Relaxed surfaces of Al4Si2MgBeN8 (P1)

Miller indices refer to the conventional cell with roughly a = 6.1 Å, b = 5.3 Å, c = 4.9 Å, alpha = 90.0°, beta = 90.0°, gamma = 90.0°. A slab's termination, or an adsorbate's site, needn't be the most stable one. Unless it was free, the lattice is the bulk crystal's, which may come from another functional.

A (010) slab (8 Al, 2 Be, 2 Mg, 16 N and 4 Si atoms), relaxed in r2SCAN with the first 16 atoms held:
32
Lattice="4.9 0 0 -0.0072 6.1101 0 0 0 23.1734" pbc="T T F"
N 3.011 3.86 9.741
Si 0.011 0.721 9.846
Al 0.021 3.86 9.805
N 3.143 0.704 9.893
N 0.581 2.216 10.542
Al 2.462 2.292 10.688
Be 2.448 5.349 10.702
N 0.631 5.426 10.71
Mg 0.043 2.28 12.493
N 2.871 2.357 12.533
Al 0.009 5.346 12.473
N 3.011 5.261 12.463
Al 2.454 0.716 13.416
Si 2.428 3.849 13.362
N 0.702 3.921 13.395
N 0.576 0.653 13.52
Mg 0.004 2.291 7.137
N 2.901 2.347 7.242
N 3.031 5.275 7.246
Al 4.793 5.328 7.435
Si 2.47 3.806 8.014
Al 2.48 0.759 8.069
N 0.721 3.89 8.054
N 0.594 0.686 8.183
N 3.033 3.866 15.062
Si 0.073 0.687 15.23
N 3.17 0.686 15.217
Al 0.064 3.874 15.2
Be 2.314 5.358 15.668
Al 2.389 2.265 15.774
N 0.602 2.214 15.888
N 0.738 5.408 15.95

A (1-10) slab (12 Al, 3 Be, 3 Mg, 24 N and 6 Si atoms), relaxed in r2SCAN with the first 16 atoms held:
48
Lattice="4.9 0 0 -0.0052 8.0889 0 0 0 25.6735" pbc="T T F"
N 0.571 5.588 11.203
Al 2.449 5.704 11.166
Mg 0.038 7.49 11.495
N 2.866 7.522 11.575
N 0.631 2.945 12.211
Be 2.448 2.892 12.154
N 3.136 4.529 12.505
Si 0.003 4.573 12.48
Si 2.428 0.016 13.18
N 0.702 0.048 13.251
N 3.011 1.671 13.427
Al 0.009 1.729 13.49
N 0.574 5.245 13.986
Al 2.455 5.207 14.145
Al 0.014 6.97 14.507
N 3.004 7.012 14.459
N 0.613 0.951 7.136
Al 2.366 1.17 7.405
Mg 0.035 2.839 7.388
N 2.935 2.871 7.623
N 0.756 6.494 8.383
Si 0.063 8.043 8.408
N 3.17 7.984 8.526
Be 2.343 6.476 8.551
Si 2.438 3.51 9.122
N 0.703 3.545 9.186
Al 0.024 5.231 9.421
N 3.031 5.165 9.454
N 0.579 0.681 10.009
Al 2.455 0.644 10.157
Al 0.009 2.386 10.439
N 2.999 2.442 10.512
Al 2.446 2.224 15.114
N 0.564 2.104 15.278
Mg 0.043 4.03 15.486
N 2.82 4.027 15.617
Be 2.474 7.439 16.151
N 0.655 7.535 16.241
Si 0.009 1.042 16.513
N 3.15 1.014 16.507
Si 2.461 4.671 17.232
N 3.034 6.27 17.342
Al 4.804 6.317 17.348
N 0.716 4.697 17.461
Al 2.375 1.843 17.922
N 0.59 1.647 18.073
Al 4.815 3.311 18.299
N 3.041 3.465 18.398

A (110) slab (12 Al, 3 Be, 3 Mg, 24 N and 6 Si atoms), relaxed in r2SCAN with the first 16 atoms held:
48
Lattice="4.9 0 0 -0.0092 8.0927 0 0 0 25.5487" pbc="T T F"
Al 2.454 3.465 11.164
N 0.576 3.486 11.284
Al 0.016 1.729 11.422
N 3.019 1.659 11.471
N 0.579 6.192 12.015
Al 2.46 6.345 12.075
Si 0.009 4.607 12.469
N 3.141 4.625 12.515
Si 2.435 1.182 13.075
N 0.709 1.257 13.052
Mg 0.041 7.52 13.446
N 2.869 7.604 13.426
N 0.637 4.112 14.042
Be 2.453 4.048 14.087
N 3.016 2.294 14.337
Al 0.026 2.336 14.385
N 0.618 0.067 7.119
Al 2.368 8.011 7.404
N 3.055 6.339 7.521
Al 4.829 6.562 7.562
N 0.641 2.75 8.003
Al 2.378 2.815 8.304
Si 0.076 1.205 8.352
N 3.215 1.2 8.381
N 0.722 5.895 9.017
Si 2.447 5.806 9.082
Mg 0.059 4.044 9.409
N 2.905 4.157 9.415
N 0.642 0.629 9.976
Be 2.421 0.547 10.227
N 3.008 6.935 10.319
Al 0.024 6.966 10.425
Al 2.455 6.907 15.174
N 0.571 6.936 15.259
N 2.996 5.109 15.412
Al 0.001 5.17 15.482
N 0.602 1.604 15.995
Al 2.486 1.762 16.149
Si 0.047 0.024 16.464
N 3.171 0.021 16.458
Si 2.477 4.611 17.133
N 0.712 4.69 17.159
N 2.946 3.001 17.393
Mg 0.054 2.818 17.573
Be 2.347 7.308 17.774
N 0.741 7.637 17.957
N 3.055 5.865 18.177
Al 4.839 6.032 18.164

A (2-30) slab (28 Al, 7 Be, 7 Mg, 56 N and 14 Si atoms), relaxed in r2SCAN with the first 48 atoms held:
112
Lattice="4.9 0 0 -0.0176 21.1737 0 0 0 26.5589" pbc="T T F"
N 0.568 14.353 11.561
Be 2.448 3.753 11.738
Si 0.003 5.465 11.74
N 3.006 10.737 11.688
Al 0.004 10.806 11.739
Al 2.45 14.346 11.725
Al 0.008 16.145 11.747
N 2.999 16.177 11.691
Mg 0.043 0.2 11.751
N 2.871 0.247 11.824
N 0.631 3.816 11.783
N 3.136 5.427 11.772
N 0.697 9.111 11.823
Si 2.422 9.065 11.759
N 0.558 19.451 11.825
Al 2.436 19.558 11.766
N 0.574 6.41 13.091
N 3.011 2.795 13.219
N 3.004 8.234 13.222
Si 2.428 1.123 13.289
Al 0.009 2.863 13.269
Al 2.455 6.403 13.255
Al 0.014 8.203 13.277
Al 2.441 11.615 13.297
Mg 0.031 13.431 13.282
N 0.619 17.047 13.314
Be 2.435 16.984 13.269
Si -0.009 18.696 13.27
N 3.123 18.658 13.303
N 0.702 1.168 13.353
N 0.563 11.509 13.355
N 2.859 13.478 13.355
N 0.561 19.641 14.622
N 2.999 16.026 14.749
Al 0.019 0.26 14.808
N 3.009 0.291 14.752
Al 2.447 3.672 14.827
Mg 0.036 5.489 14.812
Be 2.44 9.041 14.799
N 0.624 9.104 14.844
N 3.128 10.715 14.833
Si -0.004 10.753 14.801
Si 2.415 14.354 14.82
Al -0.003 16.094 14.8
Al 2.443 19.634 14.786
N 0.569 3.566 14.886
N 2.864 5.535 14.885
N 0.689 14.399 14.884
Mg 0.01 2.717 7.08
N 0.607 0.838 7.166
N 2.915 2.833 7.287
Al 2.356 1.114 7.403
Si 0.063 0.104 8.61
Si 2.455 3.757 8.649
Mg 0.01 15.99 8.629
N 3.172 0.081 8.738
N 0.703 3.793 8.682
N 3.021 5.409 8.725
N 0.588 14.078 8.701
N 2.9 16.077 8.801
Al 4.789 5.354 8.891
Al 2.338 14.366 8.925
N 0.74 19.759 8.881
Be 2.327 19.775 9.053
N 0.583 1.14 10.029
Si 0.043 13.34 10.139
Al 2.457 1.128 10.202
Al 0.008 2.875 10.185
N 2.997 2.949 10.204
Al 2.466 6.408 10.214
Mg 0.002 8.237 10.181
Si 2.42 16.984 10.168
Al 0.011 18.728 10.158
N 3.015 18.677 10.191
N 0.573 6.27 10.287
N 3.148 13.305 10.26
N 0.686 17.028 10.258
N 2.889 8.183 10.363
N 0.721 11.801 10.421
Be 2.312 11.841 10.558
Al 2.349 11.775 16.096
N 3.026 8.078 16.198
Al 4.797 8.136 16.174
N 0.56 11.639 16.204
Be 2.48 1.033 16.338
Si 0.023 2.779 16.338
N 3.007 13.506 16.308
Al 2.418 16.918 16.296
Mg 0.025 18.737 16.334
N 0.662 1.154 16.394
N 3.159 2.742 16.375
Si 2.469 6.488 16.36
Al 0.034 13.434 16.401
N 2.808 18.768 16.441
N 0.535 16.817 16.471
N 0.72 6.544 16.572
Be 2.288 14.473 17.545
Al 2.393 3.835 17.613
N 3.041 0.112 17.718
Al 4.811 0.165 17.718
N 0.604 3.681 17.742
Al 4.828 5.365 17.68
N 3.052 5.516 17.741
N 0.711 14.362 17.842
Si 0.024 15.903 17.898
N 3.133 15.933 17.874
Si 2.447 19.692 17.917
N 0.702 19.769 18.132
Al 2.357 17.023 19.119
Al 4.806 18.538 19.2
N 0.577 16.873 19.289
N 3.031 18.711 19.263
